Relaxed point defects in Sr3Ca4O9 (I4/mmm)

Each is one defect in a periodic cell, named by the atoms that it adds and removes. Nearby atoms may have rearranged, and its site needn't be the most stable one. Unless it was free, the lattice is the bulk crystal's, which may come from another functional.

Sr in place of one O atom (Ca32O71Sr25, charge +4), relaxed in r2SCAN:
128
Lattice="6.9601 -6.9601 0 6.9601 6.9601 0 5.2201 1.74 19.0316" pbc="T T T"
O 8.679 -5.249 0.055
O 5.214 -1.776 0.105
O 5.211 1.775 0.105
O 8.678 5.246 0.053
O 12.272 -1.634 0.476
O 12.274 1.634 0.479
Ca 8.755 -5.137 2.455
O 10.255 -3.629 2.54
O 7.05 -3.35 2.517
Ca 8.68 -1.718 2.502
Ca 5.229 -1.538 2.494
O 3.417 0.002 2.508
O 6.941 -0.001 2.532
O 10.271 0.001 2.523
Sr 12.493 -0.003 2.491
Ca 5.23 1.539 2.492
Ca 8.678 1.718 2.503
Ca 12.086 2.596 2.505
O 7.052 3.355 2.517
O 10.259 3.626 2.541
Ca 5.125 4.362 2.501
Ca 8.758 5.136 2.454
O 12.365 -1.56 4.432
O 12.368 1.559 4.433
O 8.661 -5.277 4.778
O 5.193 -1.791 4.796
O 5.194 1.792 4.792
O 8.661 5.278 4.778
Ca 10.317 -3.589 4.918
Ca 6.987 -3.469 4.869
O 8.722 -1.754 4.896
Ca 3.454 0 4.86
Ca 6.972 0.001 4.865
Ca 10.406 0 4.871
O 8.723 1.753 4.896
Ca 6.987 3.473 4.868
Ca 10.317 3.586 4.916
Ca 14.029 0.001 5.182
O 6.945 -3.589 7.116
O 10.477 -3.465 7.124
O 3.407 -0.002 7.113
O 6.942 -0.001 7.083
O 10.577 -0.003 7.109
O 10.477 3.458 7.125
O 6.945 3.587 7.114
O 13.888 0 7.294
Sr 5.222 -1.745 7.798
Sr 8.709 -1.741 7.754
Sr 5.222 1.742 7.803
Sr 8.71 1.738 7.754
Sr 8.716 -5.216 8.005
Sr 8.714 5.211 8.002
Sr 12.176 -1.748 8.085
Sr 12.177 1.743 8.087
O 10.423 -3.477 8.61
O 6.971 -3.418 8.595
O 3.544 -0.005 8.597
O 6.976 -0.002 8.561
O 10.375 0.001 8.586
O 6.976 3.417 8.593
O 10.428 3.476 8.611
O 13.95 -0.003 8.762
O 8.759 -1.768 10.41
O 5.195 1.785 10.39
O 8.755 1.768 10.415
O 12.152 5.183 10.406
O 12.193 -1.719 10.48
O 12.194 1.719 10.487
O 15.66 1.731 10.458
O 8.703 5.229 10.457
Sr 6.975 0 11.095
Sr 10.447 -3.48 11.314
Sr 10.432 0 11.303
Sr 6.978 3.468 11.26
Sr 10.449 3.479 11.305
Sr 13.934 3.493 11.251
Sr 10.461 6.96 11.268
Sr 13.934 0.001 11.368
O 12.188 -1.753 11.946
O 8.67 -1.714 11.892
O 5.265 1.711 11.867
O 8.678 1.714 11.899
O 15.672 1.752 11.93
O 8.719 5.209 11.928
O 12.225 5.244 11.888
O 12.186 1.758 11.955
O 10.444 -3.477 14.085
Ca 8.689 -1.722 14.123
O 13.932 0.001 14.147
Ca 5.266 1.724 14.086
Ca 8.712 1.727 14.138
Ca 15.647 1.745 14.144
O 6.978 3.482 14.128
O 10.45 3.482 14.149
Ca 8.711 5.206 14.143
Ca 12.213 5.207 14.127
O 10.45 6.956 14.092
Ca 12.197 -1.727 14.158
O 6.975 -0.008 14.169
O 10.45 -0.004 14.153
Ca 12.185 1.749 14.178
O 13.934 3.48 14.165
Ca 10.437 -3.472 16.309
Ca 10.444 6.949 16.312
Ca 6.992 -0.025 16.419
O 5.204 1.744 16.403
Ca 6.991 3.496 16.4
O 8.732 -1.756 16.492
O 12.17 -1.777 16.496
Ca 10.449 0.007 16.454
Ca 13.929 0.003 16.467
O 8.696 1.742 16.488
O 12.185 1.737 16.505
O 15.724 1.736 16.498
Ca 10.456 3.471 16.451
Ca 13.924 3.48 16.469
O 8.728 5.231 16.491
O 12.166 5.25 16.493
Sr 5.269 1.741 18.708
Sr 8.682 -1.735 18.946
Sr 8.678 5.215 18.944
Sr 12.207 -1.729 18.981
O 13.94 -0.001 19.002
Sr 8.71 1.739 18.977
Sr 12.188 1.742 18.987
Sr 15.637 1.74 18.98
O 13.941 3.484 19.008
Sr 12.203 5.207 18.983

Sr in place of one O atom (Ca32O71Sr25, charge +1, atomic moments summing to 0.9 μB), loosely relaxed in r2SCAN:
128
Lattice="6.9601 -6.9601 0 6.9601 6.9601 0 5.2201 1.74 19.0316" pbc="T T T"
O 1.754 -1.746 0.01
O 5.224 -1.743 0.015
Sr 3.49 0.001 0.004
O 1.758 1.746 0.012
O 5.223 1.745 0.001
Ca 8.631 -1.809 2.369
O 10.406 0.005 2.38
Ca 8.63 1.813 2.366
Ca 8.738 -5.187 2.455
O 6.944 -3.513 2.488
O 10.445 -3.487 2.507
Ca 5.22 -1.755 2.493
Ca 12.179 -1.716 2.458
O 3.491 0.004 2.526
O 6.94 0.001 2.508
O 14.001 -0.002 2.504
Ca 12.18 1.72 2.46
Ca 5.223 1.76 2.491
O 6.944 3.519 2.485
O 10.445 3.484 2.505
Ca 8.745 5.188 2.451
Ca 9.908 0 4.517
O 8.592 -1.819 4.653
Ca 14.275 -0.001 4.71
O 12.203 1.747 4.75
O 8.597 1.822 4.652
Ca 6.946 -3.474 4.828
Ca 10.432 -3.437 4.834
O 12.211 -1.738 4.754
Ca 3.575 0.001 4.816
Ca 6.893 0.001 4.839
Ca 10.429 3.443 4.832
Ca 6.949 3.474 4.827
O 8.759 -5.219 4.89
O 5.217 -1.745 4.882
O 5.216 1.749 4.878
O 8.758 5.22 4.889
Sr 12.018 0.008 6.258
O 9.792 -0.002 6.713
O 6.961 -3.501 7.148
O 3.508 0.004 7.073
O 6.914 0.004 7.123
O 6.966 3.5 7.147
O 10.562 -3.333 7.158
O 10.569 3.331 7.157
O 13.938 0.001 7.592
Sr 8.721 -5.209 7.676
Sr 5.252 -1.734 7.7
Sr 5.252 1.739 7.703
Sr 8.722 5.212 7.674
Sr 8.781 -1.705 7.953
Sr 8.782 1.707 7.952
Sr 12.293 -1.938 8.381
Sr 12.295 1.945 8.392
O 10.446 -3.609 8.629
O 7.094 -3.392 8.638
O 3.485 -0.003 8.552
O 6.946 0.002 8.611
O 7.091 3.395 8.638
O 10.444 3.612 8.627
O 10.782 0.005 8.66
O 8.756 -1.777 10.49
O 15.53 1.729 10.472
O 8.754 1.783 10.493
O 5.238 1.867 10.457
O 12.202 5.089 10.456
O 8.574 5.232 10.477
O 12.276 -1.711 10.632
O 12.275 1.711 10.637
Sr 10.436 6.958 11.043
Sr 6.954 0.001 11.174
Sr 10.459 0 11.253
Sr 10.435 -3.504 11.418
Sr 10.437 3.501 11.423
Sr 6.995 3.454 11.476
Sr 13.954 3.507 11.482
Sr 13.946 -0.002 11.633
O 5.208 1.656 11.935
O 12.167 5.307 11.933
O 8.708 -1.673 11.968
O 8.707 1.671 11.971
O 15.73 1.696 11.954
O 8.771 5.259 11.96
O 12.163 -1.779 12.078
O 12.164 1.775 12.084
O 13.94 3.489 14.143
O 10.448 -3.491 14.158
Ca 8.713 -1.713 14.226
O 6.971 -0.002 14.216
O 10.454 -0.003 14.243
O 13.938 -0.005 14.174
Ca 5.228 1.701 14.208
Ca 8.709 1.708 14.231
Ca 15.706 1.734 14.225
O 6.982 3.47 14.152
O 10.445 3.484 14.163
Ca 8.748 5.223 14.234
Ca 12.188 5.256 14.205
O 10.449 6.959 14.246
Ca 12.167 -1.752 14.276
Ca 12.165 1.74 14.28
Ca 10.447 -3.497 16.532
O 12.191 -1.757 16.533
O 8.714 -1.745 16.523
Ca 6.971 -0.002 16.546
Ca 13.934 -0.008 16.542
O 5.239 1.746 16.52
O 8.713 1.742 16.534
O 12.187 1.742 16.539
O 15.662 1.742 16.5
Ca 6.978 3.468 16.529
Ca 10.449 3.484 16.537
Ca 13.929 3.49 16.52
O 8.707 5.21 16.524
O 12.19 5.215 16.51
Ca 10.457 6.963 16.548
Ca 10.441 -0.003 16.566
O 10.442 -3.494 19.004
Sr 12.171 -1.761 19.005
Sr 8.713 -1.747 19.013
O 13.906 -0.015 18.983
O 17.407 0.013 19.014
Sr 5.235 1.743 19.024
Sr 12.174 1.744 19.021
Sr 15.653 1.74 18.977
O 13.909 3.496 18.982
Sr 8.713 5.228 19.014
Sr 12.172 5.234 18.998

Sr in place of one O atom (Ca32O71Sr25, charge +3, atomic moments summing to 0.3 μB), relaxed in r2SCAN:
128
Lattice="6.9601 -6.9601 0 6.9601 6.9601 0 5.2201 1.74 19.0316" pbc="T T T"
O 5.221 -1.771 0.079
O 5.219 1.771 0.081
O 12.233 -1.653 0.439
O 12.232 1.651 0.443
Ca 8.737 -5.191 2.482
O 10.281 -3.643 2.539
O 7.044 -3.337 2.528
Ca 8.673 -1.733 2.504
Ca 5.224 -1.546 2.502
O 3.478 0.001 2.528
O 6.925 -0.001 2.539
O 10.142 0.002 2.527
Sr 12.386 -0.002 2.509
Ca 5.225 1.546 2.501
Ca 8.67 1.735 2.505
Ca 12.111 2.59 2.491
O 7.045 3.342 2.528
O 10.285 3.642 2.541
Ca 5.148 4.368 2.487
Ca 8.741 5.191 2.482
O 12.287 -1.598 4.467
O 12.288 1.596 4.468
O 5.207 -1.78 4.83
O 5.208 1.782 4.825
O 8.693 -5.239 4.861
Ca 10.345 -3.561 4.904
Ca 6.997 -3.465 4.878
O 8.707 -1.754 4.92
Ca 3.467 0.001 4.873
Ca 6.963 0.002 4.868
Ca 10.368 -0.002 4.876
O 8.707 1.753 4.92
Ca 6.996 3.468 4.877
Ca 10.344 3.561 4.904
O 8.694 5.24 4.861
Ca 14.046 0 5.075
O 6.936 -3.578 7.121
O 10.493 -3.449 7.122
O 3.432 -0.002 7.12
O 6.948 -0.001 7.093
O 10.563 -0.003 7.113
O 10.492 3.442 7.123
O 6.937 3.576 7.12
O 13.877 0 7.228
Sr 8.708 -1.742 7.749
Sr 8.709 1.74 7.747
Sr 5.225 -1.748 7.788
Sr 5.225 1.745 7.794
Sr 8.718 -5.215 7.93
Sr 8.717 5.212 7.929
Sr 12.18 -1.742 8.061
Sr 12.181 1.737 8.06
O 10.423 -3.483 8.607
O 6.974 -3.421 8.601
O 3.546 -0.005 8.604
O 6.976 -0.002 8.571
O 10.37 0 8.592
O 6.98 3.419 8.6
O 10.428 3.481 8.608
O 13.968 -0.002 8.708
O 8.766 -1.765 10.417
O 15.659 1.732 10.444
O 5.203 1.789 10.401
O 8.761 1.764 10.42
O 8.702 5.226 10.444
O 12.159 5.18 10.41
O 12.195 -1.713 10.475
O 12.195 1.711 10.478
Sr 6.978 -0.001 11.098
Sr 13.938 3.49 11.245
Sr 10.462 6.96 11.245
Sr 10.451 -3.481 11.306
Sr 10.437 -0.001 11.314
Sr 13.94 -0.001 11.348
Sr 6.982 3.47 11.253
Sr 10.451 3.48 11.296
O 12.196 -1.756 11.944
O 8.671 -1.716 11.9
O 5.268 1.708 11.88
O 8.677 1.716 11.904
O 15.679 1.748 11.92
O 12.193 1.758 11.948
O 8.725 5.212 11.92
O 12.227 5.247 11.892
O 10.449 -3.481 14.091
Ca 8.691 -1.722 14.136
O 10.455 -0.003 14.141
O 13.934 0 14.137
Ca 5.27 1.724 14.11
Ca 8.711 1.728 14.149
Ca 15.655 1.741 14.145
O 6.981 3.481 14.137
O 10.453 3.481 14.14
Ca 8.715 5.207 14.147
Ca 12.213 5.213 14.135
O 10.455 6.958 14.103
Ca 12.202 -1.734 14.163
O 6.976 -0.006 14.178
Ca 12.189 1.749 14.176
O 13.937 3.479 14.154
Ca 10.445 -3.478 16.334
Ca 10.447 6.954 16.34
O 5.204 1.741 16.437
Ca 6.99 3.49 16.44
O 8.737 -1.766 16.488
O 12.17 -1.769 16.49
Ca 6.995 -0.017 16.452
Ca 10.449 0.002 16.463
Ca 13.93 0.002 16.472
O 8.716 1.744 16.488
O 12.186 1.733 16.496
O 15.715 1.739 16.491
Ca 10.461 3.476 16.46
Ca 13.92 3.479 16.473
O 8.734 5.236 16.484
O 12.167 5.247 16.489
Sr 5.278 1.742 18.797
Sr 8.685 -1.735 18.956
Sr 12.208 -1.733 18.978
Sr 15.642 -1.742 18.953
O 6.962 0.003 19.009
O 13.928 -0.006 18.975
Sr 8.711 1.739 18.991
Sr 12.188 1.742 18.993
Sr 15.62 1.738 18.977
O 6.963 3.476 19.004
O 13.932 3.488 18.979
Sr 12.207 5.209 18.979

Sr in place of one O atom (Ca32O71Sr25, charge -3, atomic moments summing to 0.9 μB), loosely relaxed in r2SCAN:
128
Lattice="6.9601 -6.9601 0 6.9601 6.9601 0 5.2201 1.74 19.0316" pbc="T T T"
Ca 8.737 -5.158 2.443
O 6.988 -3.412 2.44
O 10.458 -3.408 2.416
O 6.962 0.062 2.398
O 10.478 0.069 2.397
O 13.966 0.076 2.446
Ca 5.23 1.814 2.436
Ca 8.717 1.805 2.394
O 6.99 3.537 2.431
O 10.472 3.541 2.417
Ca 5.236 -1.683 2.461
Ca 8.733 -1.676 2.45
Ca 12.218 -1.676 2.456
O 3.502 0.053 2.457
Ca 12.224 1.79 2.471
Ca 8.715 5.283 2.49
O 8.692 1.806 4.608
O 8.761 -5.138 4.686
O 5.265 -1.657 4.728
O 12.296 -1.708 4.663
O 8.661 -1.614 4.702
Ca 6.914 0.13 4.718
Ca 10.413 0.182 4.738
O 5.22 1.818 4.685
O 12.254 1.85 4.747
Ca 10.449 -3.471 4.808
Ca 6.987 -3.404 4.764
Ca 3.531 0.063 4.819
Ca 14.071 0.166 4.845
Ca 7.036 3.458 4.787
Ca 10.449 3.56 4.763
O 8.702 5.298 4.781
O 10.61 0.082 6.909
O 7.03 0.399 6.936
O 10.337 3.567 6.892
O 7.005 -3.397 7.004
O 10.442 -3.243 7.01
Sr 12.33 -1.544 6.962
O 3.563 0.095 7.062
O 7.001 3.429 7.145
Sr 8.604 -1.443 7.176
O 14.057 0.132 7.177
Sr 12.213 1.795 7.469
Sr 8.665 5.219 7.628
Sr 5.118 -1.883 7.817
Sr 5.169 1.884 7.901
Sr 8.801 -5.101 7.97
Sr 8.981 1.713 8.062
O 6.685 -0.01 8.314
O 7.246 -3.205 8.468
O 3.387 -0.242 8.488
O 6.619 3.907 8.525
O 10.815 3.221 8.907
Sr 10.563 -2.303 9.157
O 9.395 -0.291 9.348
O 10.525 -4.539 9.634
O 12.287 5.172 10.439
O 15.123 1.535 10.538
O 8.716 5.321 10.476
O 12.334 -1.686 10.617
Sr 7.374 -0.289 10.641
O 5.803 1.435 10.618
O 12.164 1.661 10.597
O 8.767 2.085 10.559
O 8.723 -2.459 10.744
Sr 10.553 7.177 10.837
Sr 10.517 3.588 11.235
Sr 6.955 3.456 11.278
Sr 10.439 0.101 11.452
Sr 13.801 3.389 11.478
Sr 13.91 -0.116 11.621
Sr 10.439 -3.643 11.867
O 15.633 1.602 11.943
O 12.252 5.41 11.905
O 8.783 -1.763 12.049
O 5.301 1.715 11.978
O 8.596 1.66 11.967
O 8.743 5.169 11.962
O 12.079 -1.757 12.074
O 12.191 1.666 12.086
Ca 12.198 5.3 14.145
O 13.931 -0.029 14.235
Ca 5.317 1.653 14.213
Ca 8.682 1.747 14.195
Ca 15.666 1.674 14.231
O 6.975 3.5 14.242
O 10.471 3.497 14.226
O 13.919 3.468 14.194
Ca 8.775 5.207 14.189
O 10.465 -3.537 14.302
Ca 8.664 -1.688 14.254
Ca 12.204 -1.75 14.281
O 10.435 0.005 14.255
Ca 12.151 1.767 14.258
O 10.455 6.982 14.301
O 7.008 -0.006 14.374
O 8.728 -1.742 16.542
O 12.199 -1.727 16.541
Ca 10.447 0.019 16.55
Ca 13.944 0.005 16.546
O 15.659 1.74 16.516
O 5.257 1.755 16.546
O 8.733 1.766 16.53
O 12.196 1.752 16.524
Ca 6.995 3.487 16.539
Ca 10.459 3.512 16.524
Ca 13.934 3.502 16.515
O 8.721 5.236 16.51
O 12.203 5.224 16.505
Ca 10.479 6.971 16.55
Ca 10.461 -3.489 16.562
Ca 6.98 0.017 16.595
Sr 12.213 -5.181 19.024
O 10.47 -3.449 19
O 13.951 -3.439 18.981
Sr 8.726 -1.71 19.01
Sr 12.204 -1.702 19.013
Sr 15.686 -1.696 18.996
O 6.987 0.034 19.023
O 10.458 0.034 18.98
O 13.942 0.037 18.978
Sr 8.725 1.777 19.018
Sr 12.197 1.773 18.99
Sr 15.684 1.776 18.991
O 10.461 3.521 18.978
O 13.938 3.514 18.95
Sr 12.203 5.257 18.998
O 10.471 7 18.982

Ca in place of one O atom (Ca33O71Sr24, charge +2), relaxed in r2SCAN:
128
Lattice="6.9601 -6.9601 0 6.9601 6.9601 0 5.2201 1.74 19.0316" pbc="T T T"
O 5.214 -5.201 0.018
O 8.711 -5.196 0.017
Sr 6.959 -3.461 0
O 5.213 -1.729 0.015
O 8.709 -1.732 0.014
O 5.236 5.234 0.004
O 8.689 5.226 0.007
Ca 8.732 -5.17 2.45
Ca 5.162 1.696 2.41
Ca 8.751 1.692 2.409
Ca 12.144 1.797 2.448
O 6.956 3.447 2.445
O 6.961 -3.462 2.537
O 10.441 -3.458 2.536
Ca 5.199 -1.731 2.484
Ca 8.714 -1.722 2.485
Ca 12.203 -1.724 2.483
O 3.449 -0.002 2.527
O 6.954 -0.009 2.527
O 10.471 -0.001 2.53
O 13.914 0.088 2.514
O 10.428 3.502 2.535
Ca 8.671 5.236 2.482
Ca 6.952 3.043 4.597
Ca 13.917 0.384 4.712
Ca 6.953 -3.367 4.812
O 12.236 -1.704 4.843
Ca 6.957 -0.062 4.835
Ca 3.484 0.01 4.848
Ca 10.423 0.012 4.85
O 5.177 1.673 4.759
O 8.732 1.676 4.758
O 8.64 5.252 4.839
O 8.706 -5.145 4.918
Ca 10.467 -3.467 4.852
O 5.2 -1.727 4.904
O 8.712 -1.728 4.906
O 12.165 1.812 4.917
Ca 10.403 3.49 4.851
Ca 6.959 5.162 6.201
O 6.961 3.072 6.914
O 6.958 -3.435 7.072
O 6.957 0.029 7.121
O 10.58 -3.374 7.165
O 3.482 0.004 7.172
O 10.425 0.002 7.176
O 10.294 3.585 7.165
O 13.917 -0.038 7.498
Sr 8.694 -5.198 7.649
Sr 12.179 1.763 7.644
Sr 5.237 -1.717 7.708
Sr 8.675 -1.719 7.71
Sr 5.201 1.771 7.939
Sr 8.714 1.769 7.946
O 6.957 3.756 8.246
Sr 11.958 -1.626 8.318
Sr 8.919 5.335 8.32
O 6.958 -3.51 8.55
O 10.304 -3.486 8.634
O 6.958 -0.005 8.609
O 10.574 3.476 8.633
O 3.524 0.147 8.664
O 10.407 0.157 8.667
O 8.826 -1.7 10.432
O 12.052 5.266 10.43
O 12.18 1.611 10.464
O 15.649 1.606 10.461
O 5.271 1.894 10.478
O 8.642 1.891 10.478
O 12.296 -1.712 10.584
O 8.583 5.248 10.584
Sr 13.917 3.481 11.058
Sr 6.959 0.003 11.186
Sr 10.412 -3.488 11.379
Sr 10.426 0.025 11.443
Sr 10.466 3.473 11.379
Sr 10.453 6.989 11.441
Sr 13.919 0.035 11.612
Sr 6.959 3.486 11.585
O 8.62 -1.754 11.911
O 12.222 1.814 11.946
O 15.614 1.815 11.943
O 12.256 5.206 11.909
O 12.121 -1.736 12.036
O 5.24 1.709 11.953
O 8.683 1.709 11.952
O 8.757 5.227 12.035
O 10.442 -3.475 14.148
O 10.442 0.014 14.133
O 10.443 3.482 14.144
O 10.448 6.978 14.13
Ca 8.669 -1.742 14.192
O 6.962 0.01 14.187
O 13.923 0.008 14.158
Ca 5.229 1.727 14.227
Ca 8.699 1.722 14.226
Ca 12.193 1.789 14.225
Ca 15.657 1.788 14.224
O 6.965 3.494 14.16
O 13.926 3.487 14.234
Ca 12.22 5.217 14.187
Ca 12.153 -1.736 14.27
Ca 8.738 5.226 14.267
Ca 10.437 -3.468 16.534
O 8.712 -1.728 16.506
O 12.185 -1.731 16.53
Ca 6.961 0 16.528
Ca 10.437 0.006 16.527
Ca 13.927 0.018 16.536
O 8.704 1.748 16.51
O 12.175 1.736 16.514
O 15.678 1.74 16.513
O 5.221 1.757 16.514
Ca 6.967 3.482 16.542
Ca 10.452 3.483 16.532
Ca 13.927 3.488 16.547
O 8.705 5.231 16.524
O 12.176 5.23 16.492
Ca 10.459 6.969 16.524
Sr 12.185 -5.2 19.024
Sr 8.696 -1.722 19.017
Sr 15.676 -1.72 19.02
Sr 8.685 1.739 19.011
Sr 12.182 1.736 19.023
Sr 15.674 1.738 19.014
O 10.43 3.472 19.014
O 13.932 3.477 19.023
Sr 12.177 5.22 19

Ca in place of one O atom (Ca33O71Sr24, charge +4), relaxed in r2SCAN:
128
Lattice="6.9601 -6.9601 0 6.9601 6.9601 0 5.2201 1.74 19.0316" pbc="T T T"
O 8.685 -5.222 0.051
O 5.181 -1.737 0.109
O 8.738 -1.738 0.103
O 12.197 1.736 0.058
O 12.342 -1.622 0.557
O 8.54 5.336 0.551
Ca 8.785 -5.167 2.462
O 10.285 -3.641 2.543
O 6.957 -3.543 2.513
Ca 11.315 -1.789 2.502
Ca 5.419 -1.732 2.499
Ca 8.501 -1.732 2.5
O 6.958 -0.025 2.538
O 3.622 0.121 2.52
O 10.29 0.117 2.522
Ca 5.234 1.729 2.503
Ca 8.678 1.728 2.504
Ca 12.088 1.792 2.466
O 6.956 3.247 2.529
O 10.587 3.316 2.543
Ca 9.565 5.174 2.498
Ca 6.96 5.315 2.496
O 12.429 -1.514 4.34
O 8.455 5.44 4.341
O 8.648 -5.236 4.792
O 5.154 -1.751 4.804
O 8.754 -1.75 4.809
O 12.223 1.724 4.798
Ca 10.317 -3.601 4.909
Ca 6.953 -3.497 4.862
Ca 6.954 0.024 4.867
Ca 3.496 0.056 4.869
Ca 10.42 0.054 4.868
O 5.203 1.778 4.902
O 8.71 1.775 4.906
Ca 6.955 3.443 4.875
Ca 10.549 3.362 4.907
Ca 13.919 0.113 5.132
O 6.954 -3.536 7.115
O 10.472 -3.43 7.12
O 3.366 -0.013 7.108
O 6.955 0.001 7.085
O 10.549 -0.016 7.11
O 10.402 3.535 7.12
O 6.956 3.632 7.109
O 13.919 -0.034 7.267
Sr 5.209 -1.722 7.796
Sr 8.703 -1.724 7.786
Sr 5.215 1.756 7.768
Sr 8.697 1.757 7.759
Sr 8.704 -5.201 7.98
Sr 12.168 1.759 7.976
Sr 12.172 -1.729 8.103
Sr 8.701 5.233 8.101
O 10.422 -3.473 8.605
O 6.953 -3.407 8.596
O 3.537 0.023 8.588
O 6.961 0.017 8.564
O 10.373 0.027 8.589
O 6.96 3.424 8.586
O 10.443 3.478 8.605
O 13.912 0.052 8.738
O 8.755 -1.741 10.404
O 5.193 1.805 10.4
O 8.725 1.803 10.416
O 12.12 5.222 10.404
O 12.204 -1.71 10.491
O 12.185 1.724 10.463
O 15.659 1.726 10.456
O 8.675 5.252 10.486
Sr 6.96 0.019 11.12
Sr 13.919 3.507 11.205
Sr 10.438 -3.463 11.293
Sr 10.427 0.023 11.284
Sr 6.962 3.483 11.303
Sr 10.444 3.492 11.289
Sr 10.452 6.983 11.301
Sr 13.919 0.025 11.389
O 8.662 -1.707 11.886
O 5.245 1.734 11.88
O 8.679 1.729 11.899
O 12.176 1.786 11.938
O 15.655 1.79 11.929
O 12.22 5.246 11.884
O 12.161 -1.732 11.958
O 8.718 5.222 11.951
O 10.436 -3.462 14.13
Ca 8.699 -1.724 14.12
O 6.963 0.01 14.129
Ca 8.717 1.746 14.133
Ca 5.238 1.764 14.097
Ca 15.641 1.775 14.149
O 6.971 3.496 14.135
Ca 12.201 5.206 14.115
O 10.446 6.973 14.088
Ca 12.175 -1.717 14.172
O 10.44 0.016 14.161
O 13.925 0.017 14.151
Ca 12.182 1.762 14.17
O 10.444 3.494 14.16
O 13.924 3.498 14.18
Ca 8.705 5.22 14.157
Ca 6.972 0.004 16.33
Ca 10.441 6.966 16.309
Ca 10.423 -3.445 16.413
O 5.221 1.727 16.422
Ca 6.983 3.506 16.419
O 8.688 -1.71 16.497
O 12.185 -1.742 16.496
Ca 10.44 0.016 16.462
Ca 13.924 0.02 16.463
O 8.668 1.735 16.496
O 12.183 1.741 16.504
O 15.704 1.73 16.498
Ca 10.455 3.487 16.475
Ca 13.916 3.491 16.481
O 8.721 5.254 16.501
O 12.18 5.288 16.496
Sr 12.179 -5.157 18.748
Sr 8.704 -1.752 18.96
Sr 12.18 -1.721 18.982
Sr 8.71 1.773 18.98
Sr 12.182 1.755 18.992
Sr 15.652 1.771 18.984
O 10.436 3.504 18.998
O 13.926 3.506 19
Sr 8.701 5.212 18.961
Sr 12.179 5.2 18.976

Ca in place of one O atom (Ca33O71Sr24, charge +1, atomic moments summing to 0.9 μB), loosely relaxed in r2SCAN:
128
Lattice="6.9601 -6.9601 0 6.9601 6.9601 0 5.2201 1.74 19.0316" pbc="T T T"
Sr 6.963 -6.944 0.004
O 5.216 -5.203 0.015
O 8.709 -5.201 0.025
Sr 6.96 -3.465 0.009
O 5.215 -1.734 0.014
O 8.706 -1.733 0.007
Ca 5.161 1.683 2.393
Ca 8.756 1.684 2.391
O 6.957 3.461 2.407
Ca 8.721 -5.179 2.472
O 6.958 -3.466 2.542
O 10.442 -3.469 2.533
Ca 5.195 -1.736 2.5
Ca 8.718 -1.735 2.501
Ca 12.202 -1.73 2.493
O 3.44 -0.011 2.515
O 6.958 -0.02 2.517
O 10.474 -0.011 2.515
O 13.919 0.071 2.53
Ca 12.158 1.777 2.472
O 10.439 3.487 2.529
Ca 8.676 5.226 2.492
Ca 6.962 2.978 4.557
O 5.145 1.642 4.695
O 8.774 1.639 4.695
Ca 6.96 -3.377 4.831
O 12.236 -1.715 4.83
Ca 6.955 -0.068 4.844
Ca 13.918 0.351 4.763
O 8.638 5.244 4.829
O 8.705 -5.153 4.908
Ca 10.478 -3.479 4.855
O 5.202 -1.739 4.885
O 8.713 -1.734 4.885
Ca 3.482 -0.007 4.851
Ca 10.435 -0.005 4.851
O 12.173 1.81 4.907
Ca 10.398 3.478 4.853
Ca 6.957 5.069 6.214
O 6.957 2.994 6.745
O 6.958 -3.425 7.089
O 6.959 -0.007 7.126
O 10.538 -3.37 7.163
O 3.495 0.018 7.152
O 10.422 0.017 7.152
O 10.339 3.59 7.162
O 13.918 -0.038 7.432
Sr 8.704 -5.201 7.66
Sr 12.171 1.759 7.661
Sr 5.234 -1.697 7.751
Sr 8.684 -1.698 7.75
Sr 5.259 1.834 7.92
Sr 8.656 1.834 7.917
Sr 11.987 -1.639 8.311
Sr 8.889 5.319 8.308
O 6.96 -3.515 8.567
O 10.312 -3.476 8.641
O 6.957 0.006 8.616
O 10.382 0.15 8.643
O 3.531 0.151 8.643
O 10.568 3.483 8.639
O 6.958 3.859 8.698
O 8.796 -1.706 10.446
O 12.076 5.26 10.441
O 12.194 1.636 10.466
O 15.638 1.635 10.466
O 5.189 1.799 10.48
O 8.726 1.795 10.478
O 12.2 -1.619 10.597
O 8.672 5.344 10.593
Sr 13.915 3.486 11.078
Sr 6.959 0.016 11.218
Sr 6.958 3.519 11.243
Sr 10.416 -3.472 11.378
Sr 10.412 0.045 11.441
Sr 10.458 3.487 11.378
Sr 10.461 7.007 11.439
Sr 13.917 0.032 11.626
O 8.626 -1.742 11.928
O 12.249 5.219 11.922
O 12.137 -1.746 12.048
O 5.272 1.773 11.961
O 8.642 1.772 11.959
O 12.209 1.814 11.951
O 15.62 1.817 11.951
O 8.738 5.216 12.044
O 10.433 0.022 14.148
O 10.449 6.987 14.141
O 10.438 -3.47 14.163
Ca 8.675 -1.737 14.197
O 6.964 0.012 14.183
O 13.923 0.017 14.169
Ca 5.249 1.757 14.219
Ca 8.677 1.755 14.215
Ca 12.183 1.784 14.223
Ca 15.665 1.786 14.224
O 6.961 3.503 14.23
O 10.448 3.488 14.155
O 13.922 3.489 14.229
Ca 12.213 5.226 14.189
Ca 12.174 -1.753 14.262
Ca 8.715 5.207 14.257
Ca 10.438 -3.468 16.538
O 8.71 -1.724 16.509
O 12.18 -1.729 16.537
Ca 6.958 0.004 16.526
Ca 10.438 0.009 16.523
Ca 13.924 0.015 16.54
O 8.702 1.742 16.512
O 12.178 1.742 16.514
O 15.676 1.739 16.514
O 5.219 1.759 16.523
Ca 10.445 3.482 16.533
Ca 13.929 3.488 16.545
O 8.707 5.239 16.529
O 12.178 5.227 16.487
Ca 10.461 6.971 16.516
Ca 6.967 3.484 16.558
Sr 8.694 -1.723 19.018
Sr 15.675 -1.72 19.025
Sr 8.683 1.73 19.011
Sr 12.18 1.735 19.019
Sr 15.68 1.732 19.011
O 10.425 3.467 18.996
O 13.935 3.47 19.004
Sr 12.179 5.215 18.987
O 10.458 6.97 19.027
O 13.907 6.965 19.024
